Relaxed structures from a DFT study of a regular Si-O bond near the interface of Si4O5N2 on Si(001)

They can include metastable forms and reference structures, such as a clean host or a free molecule. Learned potentials proposed many of the starting structures, and made any amorphous part.

A reaction's end (H8N22O54Si154), relaxed in HSE06:
238
Lattice="11.5491 0 0 0 11.5491 0 -0.5436 -0.5228 28.8671" pbc="T T T"
O 10.922 7.281 0.139
O 3.316 11.327 0.332
O 0.411 11.36 0.308
Si 10.32 11.418 0.506
Si 9.309 3.83 0.556
O 5.173 6.041 0.603
Si 4.956 11.256 0.62
Si 2.189 3.579 0.661
Si 4.591 7.547 0.667
Si 5.184 3.304 0.83
Si 9.488 7.45 0.986
Si 2.292 7.592 1.031
Si 1.861 11.361 1.125
Si 9.59 1.791 1.813
O 5.579 8.087 1.843
Si 5.492 5.25 2.042
Si 1.814 5.536 2.039
Si 9.585 9.578 1.96
Si 5.502 1.468 2.123
Si 1.86 1.838 2.232
Si 9.408 5.517 2.209
Si 5.56 9.676 2.285
Si 1.843 9.434 2.384
Si 7.609 1.731 3.247
Si 11.381 1.867 3.413
Si 7.424 5.611 3.406
Si 11.425 5.57 3.429
Si 7.649 9.661 3.381
Si 3.676 5.575 3.509
Si 11.367 9.463 3.519
Si 3.724 1.736 3.626
Si 3.719 9.581 3.738
Si 7.536 3.658 4.72
Si 7.54 7.618 4.691
Si 7.625 -0.051 4.802
Si 11.392 7.508 4.814
Si 11.404 11.458 4.783
Si 3.74 3.698 4.909
Si 11.414 3.713 4.855
Si 3.737 7.527 4.871
Si 3.681 -0.086 5.048
Si 9.444 7.545 6.13
Si 5.708 -0.101 6.202
Si 9.517 -0.09 6.182
Si 1.788 3.697 6.227
Si 5.691 3.688 6.201
Si 9.452 3.712 6.152
Si 1.779 7.546 6.185
Si 5.688 7.57 6.171
Si 1.713 -0.103 6.254
Si 5.702 5.641 7.537
Si 9.464 5.64 7.529
Si 1.772 9.486 7.536
Si 5.684 9.504 7.524
Si 9.495 9.495 7.496
Si 1.778 1.799 7.604
Si 5.686 1.787 7.577
Si 9.504 1.809 7.559
Si 1.795 5.639 7.571
Si -0.132 1.799 8.943
Si 3.744 1.783 8.901
Si 7.593 1.781 8.933
Si -0.148 5.645 8.912
Si 3.757 5.648 8.899
Si 7.584 5.646 8.939
Si -0.139 9.503 8.886
Si 3.735 9.519 8.853
Si 7.593 9.511 8.896
Si -0.12 7.605 10.249
Si 3.763 7.616 10.227
Si -0.112 -0.141 10.29
Si 3.745 -0.136 10.255
Si 7.59 -0.138 10.305
Si -0.119 3.712 10.281
Si 3.759 3.699 10.252
Si 7.583 3.7 10.27
Si 7.596 7.603 10.261
Si 1.846 -0.134 11.638
Si 1.837 3.691 11.609
Si 5.67 3.701 11.636
Si 9.498 3.664 11.612
Si 1.836 7.619 11.578
Si 5.672 7.644 11.619
Si 9.519 7.634 11.612
Si 5.639 -0.13 11.651
Si 9.523 -0.135 11.664
Si 9.56 5.644 12.822
Si 1.893 5.667 12.867
Si 5.686 5.684 12.897
Si 1.823 1.777 13.022
Si 5.652 1.78 13.03
Si 9.495 1.774 13.045
Si 1.867 9.504 13.021
Si 5.667 9.537 13.068
Si 9.491 9.522 13.06
Si -0.057 5.595 14.124
Si 7.667 5.705 14.141
Si 3.784 5.69 14.273
Si -0.079 9.502 14.346
Si 7.56 1.716 14.423
Si -0.11 1.755 14.391
Si 3.739 1.821 14.419
Si 3.761 9.457 14.474
Si 7.572 9.647 14.48
Si 7.632 3.788 15.475
Si 0.002 7.47 15.49
Si 0.057 3.771 15.606
Si 7.634 7.593 15.56
Si 3.772 3.825 15.709
Si -0.182 -0.179 15.79
Si 3.709 -0.12 15.771
Si 3.829 7.483 15.833
Si 7.563 -0.049 16.09
Si 9.591 4.067 16.695
Si 5.786 4.446 16.757
Si 9.616 7.289 16.757
Si 5.881 6.809 16.896
Si 1.793 6.89 16.891
Si 1.744 0.184 17.01
H 1.774 1.681 17.048
Si 1.884 4.398 17.025
N 9.452 5.647 17.299
Si 5.443 -0.108 17.353
Si 9.623 -0.096 17.437
O 7.717 2.012 17.67
H 9.72 3.316 17.96
H 8.602 2.09 18.062
O 1.415 7.78 18.22
O 5.972 3.909 18.331
O 5.19 10.064 18.258
N 9.82 7.744 18.443
O 10.076 1.122 18.516
N 5.306 1.261 18.496
O 1.962 3.696 18.521
O 6.297 6.989 18.473
O 9.446 10.264 18.512
Si 6.533 2.441 18.676
Si 9.721 6.1 18.898
Si 1.727 -0.116 19.344
O 11.1 5.453 19.439
Si 9.346 8.978 19.479
Si 4.315 9.876 19.638
Si 1.734 8.322 19.698
O 3.341 8.589 19.683
N 3.39 -0.216 19.764
Si 4.329 1.207 19.904
N 0.934 1.464 19.882
Si 7.122 7.078 19.862
Si 10.765 1.297 20.014
Si 1.829 3.011 19.993
N 7.745 8.694 20.017
N 1.053 9.927 20.005
N 8.489 5.965 20.067
O 7.14 2.327 20.16
N 3.348 2.481 20.619
O 1.281 7.073 20.695
Si 0.384 5.675 20.808
O 7.433 -0.28 20.856
O 10.553 -0.024 20.903
O 10.009 2.449 20.874
O 1.236 4.255 20.944
H 6.121 6.811 20.897
O 10.271 9.036 20.858
O 5.348 9.666 20.856
Si 6.949 9.743 21.095
Si -0.16 10.178 21.199
Si 6.876 1.184 21.304
N 5.197 1.088 21.439
Si 8.977 5.648 21.687
N 10.701 5.851 22.019
H 2.693 0.595 22.19
Si 3.728 1.627 22.154
O 8.567 4.162 22.174
Si 9.149 2.663 22.258
O 7.861 1.689 22.48
O 8.061 6.692 22.522
O 7.279 9.262 22.616
O 0.543 10.382 22.655
Si 7.2 7.801 23.31
O 5.616 7.411 23.364
O 10.081 2.427 23.55
O 3.864 2.08 23.71
H 1.221 4.72 23.711
Si 10.921 6.151 23.705
O 10.774 7.734 24.063
Si 0.99 10.89 24.158
H 7.049 4.376 24.34
N 0.825 5.448 24.288
O 3.216 8.086 24.334
O 2.488 -0.068 24.421
O 9.608 5.528 24.44
O 0.02 0.555 24.58
Si 4.694 7.509 24.689
Si 10.455 1.663 24.923
N 7.808 7.74 24.911
Si 3.551 1.041 24.964
N 0.861 9.475 25.108
N 7.09 4.948 25.169
Si 8.36 6.084 25.312
Si 10.891 8.743 25.333
O 4.902 0.277 25.422
O 4.593 6.032 25.384
O 9.774 9.901 25.441
Si 2.18 8.492 25.534
O 9.203 0.91 25.615
N 5.361 8.623 25.818
Si 1.33 5.535 25.939
O 11.008 2.768 25.954
Si 7.042 8.831 26.029
N 7.263 10.553 26.03
O 3.024 1.934 26.2
Si 5.723 5.148 26.174
O 1.79 7.062 26.19
Si 8.893 11.005 26.256
O 2.461 4.458 26.367
Si 5.919 -0.079 26.652
O 10.882 7.902 26.705
O 2.939 9.357 26.656
N 5.086 3.68 26.801
N 8.863 6.159 26.93
Si 3.392 3.301 27.028
N -0.011 5.241 26.982
Si 4.438 9.102 27.172
O 6.465 1.301 27.303
Si -0.405 3.602 27.327
O 6.298 6.033 27.419
Si 10.455 6.501 27.405
O 7.447 8.379 27.54
O 9.231 10.999 27.845
Si 6.063 2.754 27.934
Si 7.629 6.8 27.939
N 5.086 10.54 27.873
O 0.708 2.852 28.214
O 4.373 7.903 28.234
O 9.86 3.566 28.269
O 7.415 3.426 28.509
H 1.229 7.294 28.539
N 3.181 3.027 28.743
